Relaxed structures from a DFT study of an ordered monolayer of the carboxylic acid C11H5F17O2 (R-COOH → RCOO* + ½ H2, R = 1H,1H,2H,2H-perfluorodecyl) on bare TiN(100)

They can include metastable forms, forms that only their symmetry keeps from distorting, and reference structures, such as a clean host or a free molecule. Many lattices were held, and may come from another functional. Learned potentials proposed many of the starting structures, and made any amorphous part.

A slab (11 C, 17 F, 4 H, 16 N, 2 O and 16 Ti atoms), relaxed in rev-vdW-DF2 with the first 16 atoms held:
66
Lattice="4.9708 -3.3138 0 3.3138 4.9708 0 0 0 42" pbc="T T F"
N 2.485 -1.657 1
Ti 4.556 -1.243 1
N 0 0 1
Ti 2.071 0.414 1
N 4.142 0.828 1
Ti 6.213 1.243 1
N 1.657 2.485 1
Ti 3.728 2.9 1
Ti 2.485 -1.657 3.112
N 4.556 -1.243 3.112
Ti 0 0 3.112
N 2.071 0.414 3.112
Ti 4.142 0.828 3.112
N 6.213 1.243 3.112
Ti 1.657 2.485 3.112
N 3.728 2.9 3.112
N 2.487 -1.657 5.244
Ti 4.572 -1.221 5.247
N -0.001 0 5.245
Ti 2.084 0.434 5.24
Ti 6.2 1.221 5.247
Ti 3.715 2.88 5.24
N 4.142 0.828 5.261
N 1.657 2.486 5.261
Ti 4.966 -3.31 7.238
Ti 2.491 -1.66 7.237
N 2.054 0.389 7.333
N 3.746 2.925 7.329
N 4.552 -1.251 7.395
Ti 4.139 0.829 7.396
N 6.22 1.251 7.392
Ti 1.661 2.481 7.394
O 3.858 1.034 9.439
O 1.974 2.308 9.458
C 2.943 1.706 10.027
C 3.091 1.815 11.531
F 4.831 -1.894 11.613
H 6.472 -0.022 11.723
H 3.995 2.429 11.698
H 3.34 0.818 11.921
C 1.931 2.452 12.293
C 5.757 -1.809 12.633
F 1.233 0.211 12.86
H 2.321 2.852 13.24
F 6.157 2.801 13.434
F 4.641 -0.037 13.738
C 5.029 -1.341 13.937
C 3.785 -2.158 14.424
F 7.501 1.527 14.664
F 5.957 -1.362 14.944
F 4.239 2.552 15.292
F 2.716 -0.314 15.507
C 3.124 -1.596 15.742
C 5.199 2.558 16.265
F 5.593 1.273 16.506
F 4.07 -1.587 16.726
F 2.371 2.253 17.198
F 4.119 4.404 17.334
C 4.56 3.136 17.584
C 3.352 2.308 18.142
F 3.765 1.038 18.429
F 5.515 3.185 18.559
F 7.199 0.817 19.252
C 2.7 2.88 19.446
F 1.665 2.076 19.783
F 3.583 2.897 20.467

A slab (16 N and 16 Ti atoms), relaxed in rev-vdW-DF2 with the first 16 atoms held:
32
Lattice="4.9708 -3.3138 0 3.3138 4.9708 0 0 0 42" pbc="T T F"
N 2.485 -1.657 1
Ti 4.556 -1.243 1
N 0 0 1
Ti 2.071 0.414 1
N 4.142 0.828 1
Ti 6.213 1.243 1
N 1.657 2.485 1
Ti 3.728 2.9 1
Ti 2.485 -1.657 3.112
N 4.556 -1.243 3.112
Ti 0 0 3.112
N 2.071 0.414 3.112
Ti 4.142 0.828 3.112
N 6.213 1.243 3.112
Ti 1.657 2.485 3.112
N 3.728 2.9 3.112
Ti 4.554 -1.242 5.24
N 0 0.001 5.244
Ti 2.071 0.412 5.239
N 4.142 0.83 5.246
Ti 6.215 1.243 5.24
N 1.656 2.484 5.245
Ti 3.727 2.902 5.239
N 5.798 3.312 5.243
Ti 6.626 -0.828 7.249
Ti 2.486 -1.658 7.25
Ti 0 0 7.251
Ti 4.141 0.829 7.251
N 4.557 -1.242 7.408
N 2.071 0.415 7.407
N 6.213 1.242 7.408
N 3.727 2.898 7.407
